Relaxed structures: In0.25Ga0.75As0.8125P0.1875/In0.4375Al0.3125Ga0.25P on GaAs(001)

Each layer is strained to the substrate's lattice, and an alloy is one quasirandom cell.

A superlattice of the two layers (Al9As19Ga22In17P29), relaxed in r2SCAN:
96
Lattice="7.9917 0 0 0 7.9917 0 0 0 34.216" pbc="T T T"
In 7.916 4.063 0.73
Ga 4.031 7.949 0.739
In 7.968 7.923 0.696
Ga 4.068 4.04 0.753
As 2.09 4.108 2.144
As 2.081 7.884 2.198
P 5.894 4.014 2.257
As 5.921 7.987 2.287
Ga 5.978 2.068 3.644
Ga 5.946 5.938 3.636
In 1.987 2.03 3.664
Ga 2.049 5.963 3.675
As 7.981 5.894 4.998
P 7.875 2.118 5.058
As 4.012 5.978 5.132
As 4.086 2.011 5.178
In 7.969 0.034 6.484
Ga 7.926 3.976 6.524
Ga 4.02 7.983 6.533
Ga 4.053 4.002 6.572
As 2.003 3.988 7.914
P 5.984 4.001 7.938
As 2.092 0.007 8.005
As 5.901 7.987 8.03
Ga 5.948 2.063 9.335
Ga 5.955 5.928 9.331
Ga 2.052 2.028 9.382
Ga 2.049 5.963 9.375
As 7.98 2.021 10.665
As 7.974 5.969 10.656
As 4.019 2.03 10.861
As 4.033 5.961 10.855
Ga 4.037 0.001 12.263
Ga 4.056 3.993 12.326
In 7.928 4.001 12.318
In 7.96 7.985 12.25
As 2.095 4.057 13.737
As 2.089 7.929 13.724
As 5.909 0.027 13.834
P 5.889 3.975 13.824
Ga 5.938 5.942 15.149
Ga 2.052 5.99 15.175
In 2.003 2.001 15.294
Ga 5.97 2.058 15.251
As 7.984 5.901 16.489
As 4.004 5.992 16.645
P 7.872 2.09 16.669
As 4.099 1.993 16.824
Al 7.961 4.013 18.038
Al 4.006 4.049 18.121
Al 4.02 7.93 18.136
In 7.949 7.967 18.071
P 1.971 4.085 19.359
P 6.002 4.111 19.414
P 2.085 7.899 19.478
P 5.889 7.877 19.553
Al 2.008 5.955 20.827
In 2.027 2.033 20.868
In 5.956 2.038 20.889
Ga 5.968 5.95 20.909
P 0.023 5.983 22.139
P 3.957 5.878 22.233
P 0.003 1.991 22.34
P 3.985 2.105 22.45
In 0.028 4.048 23.769
Ga 3.972 4.052 23.764
In 0.028 7.923 23.768
In 3.968 7.929 23.76
P 5.889 4.106 25.138
P 2.107 4.006 25.234
P 5.993 7.879 25.253
P 1.999 7.985 25.351
Al 2.032 2.032 26.612
In 5.963 2.032 26.598
Ga 2.028 5.959 26.593
Ga 5.959 5.956 26.59
P 0.001 5.874 27.852
P 3.992 5.988 27.949
P 0.102 2.116 27.983
P 3.896 1.999 28.08
Al 0.023 4.046 29.346
Al 3.978 4.041 29.319
In 0.032 7.942 29.321
Al 3.973 7.944 29.316
P 5.974 4.091 30.614
P 2.024 4.119 30.67
P 5.885 7.904 30.683
P 2.121 7.883 30.763
In 2.065 2.032 32.124
In 5.937 2.015 32.087
Al 2.055 5.974 32.143
Ga 5.939 5.985 32.055
P 7.961 5.983 33.304
P 7.983 2.007 33.52
P 4.039 5.978 33.537
P 4.018 2.01 33.731
